Relaxed structures: R-3m CsICl2(11-20) on I-42d CuInS2(101)

3 cells of CsICl2(11-20) on 4 of CuInS2(101), with [1-100] along [010]; the film is strained by +1.8% and +1.1% in the plane and −0.7% along its normal. The learned potential PET-MAD placed the film on the substrate, for up to three pairs of terminations. DFT then relaxed up to 6 Å on each side of the interface, with the rest of the substrate held and the rest of the film rigid, and the same atoms of each slab alone.

The interface (36 Cl, 18 Cs, 40 Cu, 18 I, 40 In and 80 S atoms), relaxed in r2SCAN+rVV10:
232
Lattice="-10.9942 0 0 0 -12.3887 0 0 0 56" pbc="T T F"
S -9.529 -10.331 6.75
S -4.032 -10.331 6.75
S -6.781 -4.136 6.75
S -1.284 -4.136 6.75
Cu -5.503 -11.726 7.387
Cu -0.006 -11.726 7.387
Cu -8.252 -5.532 7.387
Cu -2.755 -5.532 7.387
Cu -10.684 -8.969 8.038
Cu -5.187 -8.969 8.038
Cu -7.936 -2.775 8.038
Cu -2.439 -2.775 8.038
S -9.752 -6.821 8.217
S -4.255 -6.821 8.217
S -7.004 -0.626 8.217
S -1.507 -0.626 8.217
In -8.35 -10.948 8.798
In -2.852 -10.948 8.798
In -5.601 -4.754 8.798
In -0.104 -4.754 8.798
S -6.77 -9.151 9.582
S -1.273 -9.151 9.582
S -9.519 -2.957 9.582
S -4.022 -2.957 9.582
In -8.245 -7.235 10.166
In -2.747 -7.235 10.166
In -10.993 -1.04 10.166
In -5.496 -1.04 10.166
S -9.6 -11.53 10.905
S -4.103 -11.53 10.905
S -6.851 -5.336 10.905
S -1.354 -5.336 10.905
Cu -10.981 -9.76 11.388
Cu -5.484 -9.76 11.388
Cu -8.233 -3.566 11.388
Cu -2.736 -3.566 11.388
S -9.78 -7.903 12
S -4.282 -7.903 12
S -7.031 -1.709 12
S -1.534 -1.709 12
Cu -8.246 -12.244 12.616
Cu -2.748 -12.244 12.616
Cu -5.497 -6.05 12.616
Cu 0 -6.05 12.616
S -6.871 -10.461 13.089
S -1.374 -10.461 13.089
S -9.62 -4.267 13.089
S -4.123 -4.267 13.089
In -8.246 -8.537 13.847
In -2.748 -8.537 13.847
In -5.497 -2.343 13.847
In 0 -2.343 13.847
S -6.712 -6.684 14.463
S -1.215 -6.684 14.463
S -9.46 -0.489 14.463
S -3.963 -0.489 14.463
In -5.497 -11.024 15.079
In 0 -11.024 15.079
In -8.246 -4.83 15.079
In -2.748 -4.83 15.079
S -9.62 -9.1 15.838
S -4.123 -9.1 15.838
S -6.871 -2.906 15.838
S -1.374 -2.906 15.838
Cu -5.497 -7.317 16.311
Cu 0 -7.317 16.311
Cu -8.246 -1.123 16.311
Cu -2.748 -1.123 16.311
S -7.031 -11.658 16.926
S -1.534 -11.658 16.926
S -9.78 -5.464 16.926
S -4.282 -5.464 16.926
Cu -8.246 -9.805 17.542
Cu -2.748 -9.805 17.542
Cu -5.497 -3.61 17.542
Cu 0 -3.61 17.542
S -6.871 -8.022 18.015
S -1.374 -8.022 18.015
S -9.62 -1.828 18.015
S -4.123 -1.828 18.015
In -5.497 -12.292 18.774
In 0 -12.292 18.774
In -8.246 -6.098 18.774
In -2.748 -6.098 18.774
S -9.46 -10.439 19.39
S -3.963 -10.439 19.39
S -6.712 -4.244 19.39
S -1.215 -4.244 19.39
In -5.497 -8.585 20.005
In 0 -8.585 20.005
In -8.246 -2.391 20.005
In -2.748 -2.391 20.005
S -9.62 -6.661 20.764
S -4.123 -6.661 20.764
S -6.871 -0.467 20.764
S -1.374 -0.467 20.764
Cu -8.246 -11.073 21.237
Cu -2.748 -11.073 21.237
Cu -5.497 -4.878 21.237
Cu 0 -4.878 21.237
S -7.031 -9.219 21.853
S -1.534 -9.219 21.853
S -9.78 -3.025 21.853
S -4.282 -3.025 21.853
Cu -8.246 -7.366 22.468
Cu -2.748 -7.366 22.468
Cu -5.497 -1.171 22.468
Cu 0 -1.171 22.468
S -9.62 -11.777 22.941
S -4.123 -11.777 22.941
S -6.871 -5.583 22.941
S -1.374 -5.583 22.941
In -5.497 -9.853 23.7
In 0 -9.853 23.7
In -8.246 -3.659 23.7
In -2.748 -3.659 23.7
S -9.46 -8 24.316
S -3.963 -8 24.316
S -6.712 -1.805 24.316
S -1.215 -1.805 24.316
In -8.246 -12.341 24.932
In -2.748 -12.341 24.932
In -5.497 -6.146 24.932
In 0 -6.146 24.932
S -6.866 -10.422 25.701
S -1.379 -10.416 25.69
S -9.634 -4.219 25.686
S -4.139 -4.219 25.69
Cu -8.245 -8.634 26.173
Cu -2.77 -8.64 26.189
Cu -5.496 -2.416 26.183
Cu -0.008 -2.418 26.202
S -7.012 -6.784 26.787
S -1.54 -6.767 26.755
S -9.758 -0.572 26.793
S -4.266 -0.575 26.792
Cu -0.063 -11.161 27.43
Cu -8.33 -4.992 27.432
Cu -5.548 -11.157 27.453
Cu -2.855 -5 27.451
S -9.679 -9.335 27.838
S -7.003 -3.118 27.781
S -1.519 -3.128 27.793
S -4.143 -9.368 27.885
In -10.972 -7.337 28.608
In -5.505 -7.426 28.678
In -8.17 -1.066 28.675
In -2.735 -1.09 28.715
In -10.584 -3.561 29.181
In -5.17 -3.57 29.299
S -6.649 -11.7 29.394
S -1.142 -11.736 29.36
S -9.37 -5.622 29.369
S -3.939 -5.633 29.369
In -8.129 -9.773 29.689
In -2.506 -9.755 29.699
S -1.411 -7.783 30.497
S -9.673 -1.773 30.467
S -4.164 -1.821 30.54
S -6.836 -7.977 30.625
Cl -9.495 -10.355 31.878
Cl -3.243 -10.021 32.265
I -9.731 -7.873 32.949
I -2.581 -0.07 33.094
Cs -2.634 -5.953 33.227
I -6.23 -3.765 33.386
Cl -6.385 -1.204 33.403
Cs -6.375 -10.071 33.493
Cl -6.092 -6.31 33.561
Cl -9.972 -5.503 33.667
Cl -2.191 -2.455 33.719
Cs -9.766 -1.885 33.78
Cl -4.301 -10.612 36.439
Cl -8.122 -9.551 36.539
I -4.295 -8.033 36.491
Cs -7.951 -5.948 36.548
Cs -4.342 -1.833 36.481
I -8.027 -12.12 36.613
Cs -0.713 -10.108 36.623
Cl -0.672 -6.499 36.611
Cl -4.273 -5.49 36.574
I -0.658 -3.95 36.665
Cl -7.939 -2.282 36.69
Cl -0.66 -1.369 36.718
I -2.499 -12.167 39.671
Cl -9.826 -10.601 39.677
Cs -6.166 -10.101 39.674
Cl -2.509 -9.604 39.672
I -9.829 -8.037 39.671
Cl -6.161 -6.472 39.677
Cs -2.501 -5.972 39.674
Cl -9.838 -5.474 39.672
I -6.164 -3.908 39.671
Cl -2.497 -2.342 39.677
Cs -9.831 -1.842 39.674
Cl -6.174 -1.345 39.672
I -7.997 -12.167 42.767
Cl -4.329 -10.601 42.773
Cs -0.669 -10.101 42.77
Cl -8.006 -9.604 42.768
I -4.332 -8.037 42.767
Cl -0.664 -6.472 42.773
Cs -7.998 -5.972 42.77
Cl -4.341 -5.474 42.768
I -0.667 -3.908 42.767
Cl -7.994 -2.342 42.773
Cs -4.333 -1.842 42.77
Cl -0.676 -1.345 42.768
I -2.5 -12.168 45.853
Cl -9.815 -10.604 45.855
Cl -2.517 -9.608 45.853
I -9.83 -8.038 45.853
Cl -6.15 -6.474 45.855
Cl -9.847 -5.479 45.853
I -6.165 -3.909 45.853
Cl -2.485 -2.345 45.855
Cl -6.182 -1.349 45.853
Cs -6.172 -10.102 45.952
Cs -2.507 -5.972 45.952
Cs -9.836 -1.843 45.952
Cs -0.662 -10.098 48.813
Cs -7.991 -5.968 48.813
Cs -4.327 -1.839 48.813
I -7.997 -12.172 49.146
Cl -4.174 -10.606 49.105
Cl -8.15 -9.613 49.104
I -4.332 -8.043 49.146
Cl -0.509 -6.476 49.105
Cl -4.486 -5.483 49.104
I -0.668 -3.913 49.146
Cl -7.839 -2.347 49.105
Cl -0.821 -1.354 49.104

The strained slab of R-3m CsICl2(11-20) alone (36 Cl, 18 Cs and 18 I atoms), relaxed in r2SCAN+rVV10:
72
Lattice="-10.9942 0 0 0 -12.3887 0 0 0 30.24" pbc="T T F"
I -2.504 -12.185 7.197
Cl -9.68 -10.618 7.244
Cl -2.639 -9.62 7.224
I -9.831 -8.058 7.193
Cl -6.016 -6.48 7.235
Cl -9.968 -5.494 7.225
I -6.165 -3.92 7.19
Cl -2.351 -2.359 7.24
Cl -6.308 -1.356 7.227
Cs -6.161 -10.114 7.527
Cs -2.49 -5.994 7.526
Cs -9.822 -1.873 7.522
Cs -0.665 -10.13 10.405
Cs -7.996 -5.993 10.391
Cs -4.326 -1.872 10.391
I -7.997 -12.193 10.488
Cl -4.318 -10.62 10.487
Cl -8.011 -9.63 10.485
I -4.333 -8.061 10.486
Cl -0.652 -6.493 10.487
Cl -4.349 -5.499 10.48
I -0.668 -3.934 10.488
Cl -7.984 -2.365 10.488
Cl -0.685 -1.371 10.481
I -2.505 -12.201 13.576
Cl -9.832 -10.635 13.582
Cs -6.171 -10.135 13.579
Cl -2.514 -9.638 13.576
I -9.834 -8.072 13.576
Cl -6.167 -6.505 13.582
Cs -2.506 -6.006 13.579
Cl -9.844 -5.508 13.576
I -6.17 -3.942 13.576
Cl -2.502 -2.376 13.582
Cs -9.836 -1.876 13.579
Cl -6.179 -1.379 13.576
I -8.002 -12.201 16.671
Cl -4.335 -10.635 16.677
Cs -0.674 -10.135 16.674
Cl -8.011 -9.638 16.672
I -4.337 -8.072 16.671
Cl -0.67 -6.505 16.677
Cs -8.004 -6.006 16.674
Cl -4.347 -5.508 16.672
I -0.672 -3.942 16.671
Cl -7.999 -2.376 16.677
Cs -4.339 -1.876 16.674
Cl -0.682 -1.379 16.672
I -2.506 -12.202 19.757
Cl -9.82 -10.638 19.759
Cl -2.523 -9.642 19.758
I -9.835 -8.072 19.757
Cl -6.155 -6.508 19.759
Cl -9.852 -5.513 19.758
I -6.17 -3.943 19.757
Cl -2.491 -2.379 19.759
Cl -6.187 -1.383 19.758
Cs -6.177 -10.136 19.856
Cs -2.512 -6.006 19.856
Cs -9.842 -1.877 19.856
Cs -0.667 -10.132 22.717
Cs -7.997 -6.002 22.717
Cs -4.332 -1.873 22.717
Cl -4.179 -10.64 23.01
Cl -8.156 -9.647 23.008
Cl -0.515 -6.51 23.01
Cl -4.491 -5.517 23.008
Cl -7.844 -2.381 23.01
Cl -0.826 -1.388 23.008
I -8.002 -12.206 23.05
I -4.338 -8.077 23.05
I -0.673 -3.947 23.05

The interface (36 Cl, 18 Cs, 40 Cu, 18 I, 40 In and 80 S atoms), relaxed in r2SCAN+rVV10:
232
Lattice="-10.9942 0 0 0 -12.3887 0 0 0 56" pbc="T T F"
S -9.641 -6.723 6.826
S -4.144 -6.723 6.826
S -6.893 -0.528 6.826
S -1.396 -0.528 6.826
S -6.635 -9.101 8.027
S -1.138 -9.101 8.027
S -9.383 -2.906 8.027
S -3.886 -2.906 8.027
In -7.855 -11.172 8.111
In -2.358 -11.172 8.111
In -10.604 -4.978 8.111
In -5.107 -4.978 8.111
In -8.228 -7.369 8.692
In -2.731 -7.369 8.692
In -10.977 -1.175 8.692
In -5.48 -1.175 8.692
S -9.729 -11.562 9.609
S -4.232 -11.562 9.609
S -6.98 -5.368 9.609
S -1.483 -5.368 9.609
Cu -5.6 -9.716 9.967
Cu -0.102 -9.716 9.967
Cu -8.348 -3.522 9.967
Cu -2.851 -3.522 9.967
S -9.757 -7.928 10.611
S -4.26 -7.928 10.611
S -7.009 -1.733 10.611
S -1.512 -1.733 10.611
Cu -8.227 -12.274 11.213
Cu -2.73 -12.274 11.213
Cu -10.976 -6.079 11.213
Cu -5.479 -6.079 11.213
S -6.885 -10.466 11.723
S -1.388 -10.466 11.723
S -9.634 -4.272 11.723
S -4.137 -4.272 11.723
In -8.246 -8.537 12.47
In -2.748 -8.537 12.47
In -5.497 -2.343 12.47
In 0 -2.343 12.47
S -6.712 -6.684 13.086
S -1.215 -6.684 13.086
S -9.46 -0.489 13.086
S -3.963 -0.489 13.086
In -5.497 -11.024 13.702
In 0 -11.024 13.702
In -8.246 -4.83 13.702
In -2.748 -4.83 13.702
S -9.62 -9.1 14.461
S -4.123 -9.1 14.461
S -6.871 -2.906 14.461
S -1.374 -2.906 14.461
Cu -5.497 -7.317 14.934
Cu 0 -7.317 14.934
Cu -8.246 -1.123 14.934
Cu -2.748 -1.123 14.934
S -7.031 -11.658 15.549
S -1.534 -11.658 15.549
S -9.78 -5.464 15.549
S -4.282 -5.464 15.549
Cu -8.246 -9.805 16.165
Cu -2.748 -9.805 16.165
Cu -5.497 -3.61 16.165
Cu 0 -3.61 16.165
S -6.871 -8.022 16.638
S -1.374 -8.022 16.638
S -9.62 -1.828 16.638
S -4.123 -1.828 16.638
In -5.497 -12.292 17.397
In 0 -12.292 17.397
In -8.246 -6.098 17.397
In -2.748 -6.098 17.397
S -9.46 -10.439 18.013
S -3.963 -10.439 18.013
S -6.712 -4.244 18.013
S -1.215 -4.244 18.013
In -5.497 -8.585 18.628
In 0 -8.585 18.628
In -8.246 -2.391 18.628
In -2.748 -2.391 18.628
S -9.62 -6.661 19.387
S -4.123 -6.661 19.387
S -6.871 -0.467 19.387
S -1.374 -0.467 19.387
Cu -8.246 -11.073 19.86
Cu -2.748 -11.073 19.86
Cu -5.497 -4.878 19.86
Cu 0 -4.878 19.86
S -7.031 -9.219 20.476
S -1.534 -9.219 20.476
S -9.78 -3.025 20.476
S -4.282 -3.025 20.476
Cu -8.246 -7.366 21.091
Cu -2.748 -7.366 21.091
Cu -5.497 -1.171 21.091
Cu 0 -1.171 21.091
S -9.62 -11.777 21.564
S -4.123 -11.777 21.564
S -6.871 -5.583 21.564
S -1.374 -5.583 21.564
In -5.497 -9.853 22.323
In 0 -9.853 22.323
In -8.246 -3.659 22.323
In -2.748 -3.659 22.323
S -9.46 -8 22.939
S -3.963 -8 22.939
S -6.712 -1.805 22.939
S -1.215 -1.805 22.939
In -8.246 -12.341 23.555
In -2.748 -12.341 23.555
In -5.497 -6.146 23.555
In 0 -6.146 23.555
S -6.871 -10.416 24.314
S -1.374 -10.416 24.314
S -9.62 -4.222 24.314
S -4.123 -4.222 24.314
Cu -8.246 -8.633 24.786
Cu -2.748 -8.633 24.786
Cu -5.497 -2.439 24.786
Cu 0 -2.439 24.786
S -7.031 -6.78 25.402
S -1.534 -6.78 25.402
S -9.78 -0.586 25.402
S -4.282 -0.586 25.402
Cu -10.978 -11.114 25.991
Cu -5.502 -11.12 26.034
Cu -8.236 -4.919 26.007
Cu -2.74 -4.917 26.013
S -9.615 -9.343 26.489
S -4.113 -9.337 26.499
S -6.872 -3.141 26.488
S -1.372 -3.133 26.488
In -10.983 -7.426 27.236
In -8.226 -1.216 27.248
In -5.522 -7.447 27.26
In -2.777 -1.24 27.257
S -1.268 -11.733 27.788
S -9.498 -5.528 27.832
S -4.031 -5.529 27.816
S -6.723 -11.72 27.902
In -2.776 -9.884 28.536
In -5.576 -3.688 28.546
In -8.368 -9.957 28.563
In -0.093 -3.727 28.554
S -6.991 -7.952 29.239
S -1.423 -7.864 29.247
S -9.645 -1.782 29.233
S -4.288 -1.623 29.225
Cu -10.685 -12.18 29.252
Cu -2.425 -5.803 29.306
Cu -7.959 -5.87 29.37
Cu -5.348 -11.957 29.677
Cu -2.798 -2.887 30.082
Cu -5.532 -9.245 30.16
Cu -10.953 -8.936 30.446
S -9.665 -10.675 30.489
S -6.738 -4.459 30.529
Cu -8.347 -3.008 30.486
S -3.876 -10.532 30.591
S -1.336 -4.349 30.551
Cl -6.716 -0.177 31.942
Cl -9.4 -3.176 32.743
Cl -10.48 -8.243 32.768
I -6.666 -10.161 32.876
I -9.917 -5.743 32.897
Cs -2.973 -8.226 33.277
Cs -10.062 -12.284 33.448
Cl -2.598 -11.914 33.541
I -2.699 -2.075 33.495
Cl -6.475 -7.675 33.578
Cl -2.795 -4.641 33.63
Cs -6.198 -4.075 33.757
Cl -8.019 -11.793 36.403
Cl -0.791 -7.637 36.355
Cs -4.402 -12.32 36.522
I -0.765 -10.19 36.456
Cl -4.501 -8.741 36.535
Cs -8.184 -8.157 36.508
Cl -8.239 -4.519 36.538
Cs -0.827 -4.062 36.466
I -8.132 -1.957 36.472
I -4.49 -6.185 36.62
Cl -0.741 -0.366 36.584
Cl -4.465 -3.619 36.709
Cs -9.975 -12.31 39.612
Cl -2.641 -11.81 39.615
I -6.308 -10.244 39.609
Cl -9.982 -8.678 39.609
Cs -2.645 -8.18 39.612
Cl -6.306 -7.681 39.615
I -9.973 -6.115 39.609
Cl -2.653 -4.548 39.609
Cs -6.31 -4.051 39.612
Cl -9.97 -3.551 39.615
I -2.643 -1.985 39.609
Cl -6.318 -0.419 39.609
Cs -4.478 -12.31 42.707
Cl -8.138 -11.81 42.71
I -0.811 -10.244 42.704
Cl -4.485 -8.678 42.705
Cs -8.142 -8.18 42.707
Cl -0.808 -7.681 42.71
I -4.476 -6.115 42.704
Cl -8.15 -4.548 42.705
Cs -0.813 -4.051 42.707
Cl -4.473 -3.551 42.71
I -8.141 -1.985 42.704
Cl -0.821 -0.419 42.705
Cl -2.629 -11.807 45.792
I -6.309 -10.243 45.79
Cl -9.991 -8.673 45.791
Cl -6.294 -7.678 45.792
I -9.974 -6.114 45.79
Cl -2.661 -4.544 45.791
Cl -9.959 -3.548 45.792
I -2.644 -1.984 45.79
Cl -6.326 -0.414 45.791
Cs -9.981 -12.31 45.889
Cs -2.651 -8.18 45.889
Cs -6.316 -4.05 45.889
Cs -4.471 -12.313 48.751
Cs -8.135 -8.184 48.751
Cs -0.806 -4.054 48.751
Cl -7.983 -11.805 49.043
Cl -4.63 -8.669 49.042
Cl -0.653 -7.676 49.043
Cl -8.294 -4.539 49.042
Cl -4.318 -3.546 49.043
Cl -0.965 -0.41 49.042
I -0.812 -10.239 49.084
I -4.476 -6.109 49.084
I -8.141 -1.98 49.084
